Relaxed structures: P63/mmc Mg(0001) on Pm-3m LaCd(111)

3 cells of Mg(0001) on 1 of LaCd(111), with [01-10] along [10-1]; the film is strained by +1.5% and +1.5% in the plane and −0.6% along its normal. The learned potential PET-MAD placed the film on the substrate, for up to three pairs of terminations. DFT then relaxed up to 6 Å on each side of the interface, with the rest of the substrate held and the rest of the film rigid, and the same atoms of each slab alone.

The interface (Cd6La6Mg15), relaxed in r2SCAN+rVV10:
27
Lattice="5.5229 0 0 -2.7614 4.7829 0 0 0 38.4" pbc="T T F"
La 2.759 4.775 6.984
Cd -0.001 3.183 7.98
La 2.762 1.592 9.066
Cd 5.52 0 10.181
La -0.007 3.186 11.334
Cd 2.761 1.594 12.435
La 0 0 13.562
Cd -0.001 3.206 14.657
La 2.762 1.618 15.69
Cd 0.004 0.035 17.084
La 0.014 3.233 18.09
Cd 2.789 1.651 18.922
Mg 1.83 0.063 21.158
Mg -0.881 1.678 21.169
Mg 1.845 3.301 21.159
Mg 0.013 0.113 23.711
Mg 2.782 1.704 23.735
Mg 0.017 3.3 23.743
Mg 1.854 0.11 26.29
Mg -0.907 1.704 26.29
Mg 1.854 3.299 26.29
Mg 0.013 0.107 28.869
Mg 2.774 1.701 28.869
Mg 0.013 3.295 28.869
Mg 1.854 0.11 31.466
Mg -0.907 1.704 31.466
Mg 1.854 3.299 31.466

The strained slab of P63/mmc Mg(0001) alone (Mg15), relaxed in r2SCAN+rVV10:
15
Lattice="5.5229 0 0 -2.7614 4.7829 0 0 0 24" pbc="T T F"
Mg 1.856 0.134 6.828
Mg -0.906 1.726 6.828
Mg 1.853 3.319 6.827
Mg 0.016 0.127 9.422
Mg 2.777 1.722 9.424
Mg 0.015 3.316 9.424
Mg 1.858 0.131 11.997
Mg -0.903 1.725 11.997
Mg 1.858 3.319 11.997
Mg 0.017 0.127 14.576
Mg 2.779 1.722 14.576
Mg 0.017 3.316 14.576
Mg 1.859 0.13 17.173
Mg -0.903 1.725 17.173
Mg 1.859 3.319 17.173

The interface (Cd6La6Mg15), relaxed in r2SCAN+rVV10:
27
Lattice="5.5229 0 0 -2.7614 4.7829 0 0 0 38.4" pbc="T T F"
Cd 0.004 3.183 6.817
La 2.76 1.587 7.697
Cd 2.758 4.779 8.604
La -0.006 3.186 9.955
Cd 2.758 1.596 11.009
La 0 0 12.124
Cd 0 3.189 13.251
La 2.777 1.596 14.451
Cd 0.015 0.006 15.401
La 0.006 3.205 16.581
Cd 2.757 1.619 17.807
La -0.003 0.025 18.683
Mg 0.023 3.214 20.676
Mg 2.789 1.618 20.899
Mg 0.03 0.03 21.767
Mg 1.025 1.736 23.944
Mg -1.739 3.131 23.95
Mg 3.617 0.039 23.957
Mg 0.046 0.034 26.528
Mg 2.808 1.629 26.528
Mg 0.047 3.223 26.528
Mg 3.728 0.031 29.107
Mg 0.967 1.625 29.107
Mg -1.794 3.22 29.107
Mg 0.047 0.034 31.703
Mg 2.808 1.628 31.703
Mg 0.047 3.223 31.703
